Relaxed structures: Im-3 IrP3(100) on Fd-3m ZnGa2O4(100)

1 cell of IrP3(100) on 2 of ZnGa2O4(100), with [010] along [001]; the film is strained by +3.8% and +3.8% in the plane and −1.9% along its normal. The learned potential PET-MAD placed the film on the substrate, for up to three pairs of terminations. DFT then relaxed up to 6 Å on each side of the interface, with the rest of the substrate held and the rest of the film rigid, and the same atoms of each slab alone.

The interface (36 Ga, 24 Ir, 72 O, 72 P and 18 Zn atoms), relaxed in r2SCAN+rVV10:
222
Lattice="5.8848 5.8848 0 -5.8848 5.8848 0 0 0 57.6" pbc="T T F"
O 1.43 2.676 7.279
O -1.661 3.878 7.299
O 1.43 8.561 7.279
O -1.661 9.763 7.299
Ga -0.043 3.439 7.642
Ga -0.043 9.323 7.642
Zn -2.963 2.997 8.335
Zn 2.922 2.997 8.335
O -0.057 1.24 9.437
O 0.058 4.543 9.388
O -0.057 7.125 9.437
O 0.058 10.428 9.388
O -2.989 4.616 9.643
O 2.896 4.616 9.643
Ga -1.454 5.833 9.586
Ga 4.431 5.833 9.586
Ga -4.465 5.943 9.64
Ga 1.42 5.943 9.64
O -2.935 7.192 9.561
O 2.95 7.193 9.561
Zn 0.006 2.873 10.566
Zn 0.006 8.758 10.566
O -1.612 5.873 11.545
O 4.273 5.873 11.545
Ga -2.958 4.418 11.616
Ga 2.927 4.418 11.616
O -4.28 5.912 11.573
O 1.605 5.912 11.573
Ga -2.921 7.365 11.598
Ga 2.963 7.365 11.598
O -1.606 2.945 11.692
O 1.61 2.937 11.695
O -1.606 8.83 11.692
O 1.61 8.822 11.695
Zn -0.013 5.886 12.681
Zn 5.872 5.886 12.681
O -2.942 4.279 13.593
O 2.942 4.279 13.593
O -2.942 7.49 13.593
O 2.942 7.49 13.593
Ga -1.471 2.942 13.688
Ga 1.471 2.942 13.688
Ga -1.471 8.827 13.688
Ga 1.471 8.827 13.688
O 0 1.605 13.783
O 0 4.279 13.783
O 0 7.49 13.783
O 0 10.164 13.783
Zn -2.942 5.885 14.728
Zn 2.942 5.885 14.728
O -1.337 2.942 15.674
O 1.337 2.942 15.674
O -1.337 8.827 15.674
O 1.337 8.827 15.674
Ga 0 1.471 15.769
Ga 0 4.414 15.769
Ga 0 7.356 15.769
Ga 0 10.298 15.769
O -4.548 5.885 15.863
O -1.337 5.885 15.863
O 1.337 5.885 15.863
O 4.548 5.885 15.863
Zn -2.942 2.942 16.809
Zn 2.942 2.942 16.809
O 0 1.337 17.754
O 0 4.548 17.754
Ga -4.414 5.885 17.849
Ga -1.471 5.885 17.849
Ga 1.471 5.885 17.849
Ga 4.414 5.885 17.849
O 0 7.222 17.754
O 0 10.433 17.754
O -2.942 4.548 17.944
O 2.942 4.548 17.944
O -2.942 7.222 17.944
O 2.942 7.222 17.944
Zn 0 2.942 18.889
Zn 0 8.827 18.889
O -4.279 5.885 19.835
O -1.605 5.885 19.835
O 1.605 5.885 19.835
O 4.279 5.885 19.835
Ga -2.942 4.414 19.93
Ga 2.942 4.414 19.93
Ga -2.942 7.356 19.93
Ga 2.942 7.356 19.93
O -1.605 2.942 20.025
O 1.605 2.942 20.025
O -1.605 8.827 20.025
O 1.606 8.827 20.025
Zn 0.001 5.894 20.942
Zn 0.002 0.07 20.971
O -2.923 4.299 21.907
O 2.945 4.261 21.939
O 2.956 7.479 21.914
Ga -1.449 2.922 21.996
Ga 1.479 2.913 22.04
O -2.93 7.492 21.955
O 0.018 7.518 22.044
Ga -1.455 8.839 21.977
Ga 1.513 8.832 21.982
O 0.044 10.167 22.008
O 0.048 4.279 22.051
O 0.04 1.629 22.156
Zn -2.891 5.871 23.123
Zn 3.004 5.873 23.087
O -1.364 3.04 23.944
O 1.351 8.86 23.942
Ga 0.06 10.383 23.911
Ga -0.07 4.492 23.955
O 4.686 5.855 24.005
Ga -0.002 7.382 23.988
O -1.245 8.877 24.002
O 1.281 2.998 24.125
O -1.227 5.946 24.112
O 1.32 5.942 24.224
Ga -0.118 1.51 24.307
O -4.502 5.889 24.405
Zn -2.874 8.849 25.084
Zn 2.946 8.529 25.21
O 2.989 4.73 25.941
Ga 1.4 5.813 26.159
O -2.501 7.269 26.202
O -3.109 4.233 26.335
Ga -4.11 5.962 26.291
O 1.114 7.743 26.308
P -1.181 1.521 26.57
P 3.855 5.316 27.221
P -0.171 5.152 27.671
P -1.931 7.032 27.72
P 1.154 8.108 27.94
P -3.092 3.911 27.954
Ir -0.982 3.051 28.6
Ir -3.826 6.016 28.73
Ir 2.048 6 28.745
Ir -0.994 8.983 28.666
P 1.177 2.249 29.419
P 2.787 3.868 29.527
P 4.107 6.904 29.51
P -0.057 11.075 29.462
P -0.971 4.342 30.579
P -2.568 5.979 30.638
P 0.688 6.062 30.617
P -0.901 7.69 30.591
P -0.083 11.059 31.724
P 1.176 2.259 31.805
P 2.804 3.882 31.84
P 4.1 6.878 31.755
Ir -0.938 3.085 32.59
Ir -3.882 6.024 32.588
Ir 2.002 6.02 32.586
Ir -0.941 8.969 32.586
P -3.071 3.893 33.371
P -0.081 5.17 33.435
P -1.801 6.88 33.44
P 1.184 8.147 33.374
P -0.907 1.79 34.552
P 3.298 5.972 34.553
P -5.175 6.075 34.554
P -0.971 10.255 34.554
P -3.069 3.897 35.728
P -0.075 5.168 35.673
P -1.799 6.878 35.678
P 1.186 8.149 35.73
Ir -0.941 3.084 36.518
Ir -3.883 6.02 36.519
Ir 2.003 6.024 36.521
Ir -0.938 8.969 36.522
P 1.184 2.262 37.306
P 2.814 3.893 37.303
P 4.084 6.88 37.373
P -0.081 11.055 37.368
P -0.971 4.37 38.486
P -2.587 5.972 38.486
P 0.709 6.075 38.486
P -0.907 7.675 38.485
P 4.086 6.878 39.61
P -0.075 11.053 39.606
P 1.186 2.265 39.662
P 2.816 3.897 39.661
Ir -0.938 3.085 40.455
Ir -3.882 6.024 40.454
Ir 2.002 6.02 40.452
Ir -0.941 8.969 40.451
P -3.071 3.893 41.236
P 1.184 8.147 41.239
P -0.081 5.17 41.301
P -1.801 6.88 41.306
P -0.907 1.79 42.418
P 3.298 5.972 42.419
P -5.175 6.075 42.419
P -0.971 10.255 42.419
P -0.075 5.168 43.538
P -1.799 6.878 43.543
P -3.069 3.897 43.593
P 1.186 8.149 43.595
Ir -0.941 3.084 44.384
Ir -3.883 6.02 44.385
Ir 2.003 6.024 44.386
Ir -0.938 8.969 44.388
P 1.192 2.266 45.187
P 2.821 3.893 45.189
P -0.086 11.055 45.246
P 4.095 6.875 45.276
P -0.981 4.385 46.303
P -2.597 6.011 46.324
P 0.697 6.067 46.304
P -0.931 7.682 46.328
P -0.1 11.071 47.502
P 1.192 2.287 47.555
P 2.797 3.893 47.554
P 4.128 6.842 47.567
Ir -0.964 3.166 48.163
Ir 1.92 6.05 48.161
Ir -3.868 5.992 48.283
Ir -0.91 8.952 48.284
P -3.139 3.808 48.579
P 1.278 8.224 48.584
P -0.178 5.263 48.916
P -1.705 6.789 48.955
P -5.244 5.86 50.289
P -0.778 10.322 50.29

The strained slab of Im-3 IrP3(100) alone (24 Ir and 72 P atoms), relaxed in r2SCAN+rVV10:
96
Lattice="5.8848 5.8848 0 -5.8848 5.8848 0 0 0 38.4" pbc="T T F"
P -0.786 1.62 7.407
P 3.669 6.074 7.407
P 0.087 5.202 8.744
P -1.496 6.784 8.652
P -2.924 3.798 9.07
P 1.492 8.213 9.069
Ir -0.721 3.067 9.384
Ir 2.222 6.01 9.384
Ir -3.574 5.995 9.5
Ir -0.706 8.863 9.5
P 1.433 2.245 10.143
P 3.044 3.857 10.142
P 0.101 11.073 10.13
P 4.337 6.837 10.157
P -0.742 4.363 11.347
P 0.927 6.032 11.347
P -2.36 5.985 11.363
P -0.697 7.65 11.364
P 4.313 6.863 12.429
P 0.123 11.053 12.405
P 1.405 2.258 12.509
P 3.034 3.886 12.507
Ir -0.719 3.072 13.303
Ir -3.663 6.011 13.302
Ir 2.221 6.008 13.3
Ir -0.722 8.957 13.299
P -2.852 3.88 14.084
P 0.138 5.157 14.149
P 1.403 8.134 14.087
P -1.582 6.868 14.154
P -0.688 1.777 15.266
P 3.517 5.959 15.267
P -4.956 6.062 15.267
P -0.752 10.242 15.267
P -2.85 3.885 16.442
P 0.144 5.155 16.387
P -1.58 6.865 16.391
P 1.405 8.137 16.443
Ir -0.722 3.072 17.232
Ir -3.664 6.008 17.233
Ir 2.222 6.011 17.235
Ir -0.719 8.957 17.236
P 1.403 2.249 18.02
P 3.033 3.88 18.017
P 4.303 6.868 18.087
P 0.138 11.042 18.082
P -0.752 4.357 19.2
P -2.368 5.959 19.2
P 0.929 6.062 19.2
P -0.688 7.662 19.199
P 4.305 6.865 20.324
P 0.144 11.04 20.319
P 1.405 2.252 20.376
P 3.035 3.885 20.374
Ir -0.719 3.072 21.169
Ir -3.663 6.011 21.167
Ir 2.221 6.008 21.165
Ir -0.722 8.957 21.165
P -2.852 3.88 21.95
P 0.138 5.157 22.014
P -1.582 6.868 22.019
P 1.403 8.134 21.953
P -0.688 1.777 23.131
P 3.517 5.959 23.132
P -4.956 6.062 23.133
P -0.752 10.242 23.133
P -2.85 3.885 24.307
P 0.144 5.155 24.252
P -1.58 6.865 24.257
P 1.405 8.137 24.309
Ir -0.722 3.072 25.097
Ir -3.664 6.008 25.098
Ir 2.222 6.011 25.1
Ir -0.719 8.957 25.101
P 1.411 2.253 25.901
P 3.04 3.881 25.903
P 4.314 6.862 25.99
P 0.133 11.043 25.959
P -0.762 4.372 27.016
P -2.378 5.999 27.037
P 0.916 6.055 27.018
P -0.712 7.669 27.041
P 0.119 11.058 28.216
P 1.411 2.275 28.268
P 3.017 3.88 28.268
P 4.347 6.83 28.281
Ir -0.745 3.154 28.876
Ir 2.139 6.037 28.875
Ir -3.649 5.979 28.997
Ir -0.691 8.939 28.997
P -2.92 3.796 29.292
P 1.497 8.211 29.298
P 0.041 5.251 29.629
P -1.486 6.777 29.669
P -5.025 5.848 31.003
P -0.558 10.31 31.004

The interface (36 Ga, 24 Ir, 72 O, 72 P and 18 Zn atoms), relaxed in r2SCAN+rVV10:
222
Lattice="5.8848 5.8848 0 -5.8848 5.8848 0 0 0 57.6" pbc="T T F"
O 1.332 3.342 7.261
O 1.332 9.227 7.261
O -1.476 5.254 7.649
O 4.409 5.254 7.649
Ga -0.07 4.226 7.732
Ga -0.07 10.111 7.732
Zn 2.412 2.984 8.728
Zn 2.412 8.868 8.728
Ga -1.542 5.882 9.45
Ga 4.343 5.882 9.45
O -0.055 1.241 9.578
O -0.055 7.126 9.578
O 0.041 4.487 9.665
O -3.038 7.221 9.667
O 2.846 7.221 9.667
O 0.041 10.371 9.665
O -3.064 4.586 9.804
O 2.821 4.586 9.804
Ga -4.55 5.909 9.894
Ga 1.335 5.909 9.894
Zn -0.014 2.815 10.731
Zn -0.014 8.7 10.731
O -1.639 5.894 11.61
O 4.246 5.894 11.61
O -1.614 2.94 11.846
O 1.618 2.926 11.847
Ga -2.931 4.426 11.763
Ga 2.954 4.426 11.763
O -4.287 5.915 11.773
O 1.597 5.915 11.773
Ga -2.916 7.355 11.762
Ga 2.969 7.355 11.762
O -1.614 8.825 11.846
O 1.618 8.811 11.847
Zn -0.081 5.884 12.807
Zn 5.804 5.884 12.807
O -2.942 4.279 13.741
O 2.942 4.279 13.741
O -2.942 7.49 13.741
O 2.942 7.49 13.741
Ga -1.471 2.942 13.836
Ga 1.471 2.942 13.836
Ga -1.471 8.827 13.836
Ga 1.471 8.827 13.836
O 0 1.605 13.931
O 0 4.279 13.931
O 0 7.49 13.931
O 0 10.164 13.931
Zn -2.942 5.885 14.877
Zn 2.942 5.885 14.877
O -1.337 2.942 15.822
O 1.337 2.942 15.822
O -1.337 8.827 15.822
O 1.337 8.827 15.822
Ga 0 1.471 15.917
Ga 0 4.414 15.917
Ga 0 7.356 15.917
Ga 0 10.298 15.917
O -4.548 5.885 16.012
O -1.337 5.885 16.012
O 1.337 5.885 16.012
O 4.548 5.885 16.012
Zn -2.942 2.942 16.957
Zn 2.942 2.942 16.957
O 0 1.337 17.903
O 0 4.548 17.903
O 0 7.222 17.903
O 0 10.433 17.903
Ga -4.414 5.885 17.998
Ga -1.471 5.885 17.998
Ga 1.471 5.885 17.998
Ga 4.414 5.885 17.998
O -2.942 4.548 18.093
O 2.942 4.548 18.093
O -2.942 7.222 18.093
O 2.942 7.222 18.093
Zn 0 2.942 19.038
Zn 0 8.827 19.038
O -4.279 5.885 19.983
O -1.605 5.885 19.983
O 1.605 5.885 19.983
O 4.279 5.885 19.983
Ga -2.942 4.414 20.078
Ga 2.942 4.414 20.078
Ga -2.942 7.356 20.078
Ga 2.942 7.356 20.078
O -1.605 2.942 20.173
O 1.605 2.942 20.173
O -1.605 8.827 20.173
O 1.606 8.827 20.173
Zn -0.011 0.043 21.139
Zn 0.003 5.824 21.108
O -2.937 4.235 22.039
O -2.925 7.539 22.032
O 2.931 4.293 22.088
O 2.932 7.465 22.073
Ga 1.49 8.774 22.13
Ga -1.466 8.87 22.131
Ga -1.453 2.915 22.197
Ga 1.438 2.965 22.186
O -0.018 7.467 22.207
O 0.07 10.119 22.176
O 0.018 1.635 22.261
O -0.033 4.315 22.348
Zn -2.943 5.895 22.968
Zn 2.931 5.893 23.294
O 1.333 2.924 24.126
O 4.72 5.819 24.051
Ga -0.078 7.292 24.105
O -1.255 8.819 24.145
Ga 0.112 10.351 24.111
O -1.418 2.93 24.175
O 1.324 8.795 24.164
O -4.383 5.865 24.341
Ga -0.013 1.43 24.414
Ga -0.066 4.367 24.415
O -1.494 5.91 24.383
O 1.242 6.008 24.478
Zn 2.961 3.326 25.174
Zn 2.856 8.744 25.372
Ga -2.926 5.836 25.738
O 0.189 4.262 26.234
O -3.35 7.613 26.285
O -4.236 4.397 26.441
Ga 1.322 5.613 26.642
P 3.585 5.006 26.704
P -0.901 1.103 26.776
O -2.056 2.239 26.939
P -1.749 5.797 27.886
P -3.353 7.558 27.92
P 1.337 10.393 28.057
P -0.309 8.782 28.317
Ir 0.45 0.803 28.703
Ir 0.378 6.693 28.732
Ir 3.458 3.691 28.774
Ir -2.466 3.73 28.853
P -0.332 2.909 29.546
P 1.277 4.532 29.527
P 4.255 5.807 29.547
P 2.543 7.455 29.512
P -2.54 4.961 30.704
P -4.148 6.59 30.691
P -0.848 6.643 30.713
P -2.467 8.271 30.714
P 4.248 5.782 31.804
P 2.536 7.473 31.78
P -0.349 2.877 31.889
P 1.272 4.512 31.892
Ir 0.453 0.743 32.669
Ir -2.493 3.684 32.668
Ir 3.388 3.683 32.666
Ir 0.452 6.625 32.665
P -1.636 5.765 33.52
P -3.347 7.485 33.515
P -0.37 8.75 33.453
P 1.261 10.38 33.45
P 3.34 4.979 34.633
P 1.738 6.595 34.633
P 5.043 6.659 34.632
P 3.443 8.275 34.633
P -1.639 5.767 35.757
P -3.349 7.49 35.753
P -0.367 8.752 35.809
P 1.265 10.382 35.808
Ir 0.452 0.74 36.598
Ir -2.497 3.683 36.599
Ir 3.392 3.684 36.601
Ir 0.453 6.628 36.602
P -0.37 2.865 37.386
P 1.261 4.495 37.383
P 2.538 7.485 37.448
P 4.248 5.765 37.453
P -2.545 4.979 38.566
P -4.147 6.595 38.566
P -0.842 6.659 38.565
P -2.442 8.275 38.566
P -0.367 2.868 39.742
P 1.265 4.497 39.74
P 4.246 5.767 39.69
P 2.536 7.49 39.685
Ir 0.453 0.743 40.535
Ir -2.493 3.684 40.533
Ir 3.388 3.683 40.531
Ir 0.452 6.625 40.531
P -0.37 8.75 41.319
P 1.261 10.38 41.316
P -1.636 5.765 41.385
P -3.347 7.485 41.38
P 3.34 4.979 42.498
P 1.738 6.595 42.498
P 5.043 6.659 42.497
P 3.443 8.275 42.499
P -1.639 5.767 43.623
P -3.349 7.49 43.618
P -0.367 8.752 43.675
P 1.265 10.382 43.673
Ir 0.452 0.74 44.463
Ir -2.497 3.683 44.464
Ir 3.392 3.684 44.466
Ir 0.453 6.628 44.467
P -0.366 2.873 45.267
P 1.262 4.502 45.269
P 2.538 7.48 45.325
P 4.243 5.776 45.356
P -2.505 4.968 46.403
P -4.132 6.585 46.382
P -0.835 6.635 46.407
P -2.45 8.263 46.384
P -0.345 2.873 47.635
P 1.261 4.479 47.634
P 4.21 5.809 47.647
P 2.554 7.466 47.582
Ir 0.534 0.717 48.242
Ir 3.418 3.601 48.24
Ir -2.525 3.698 48.363
Ir 0.435 6.656 48.363
P -0.293 8.844 48.664
P 1.176 10.311 48.658
P -1.727 5.86 49.035
P -3.253 7.388 48.995
P 1.806 6.788 50.37
P 3.228 8.207 50.369
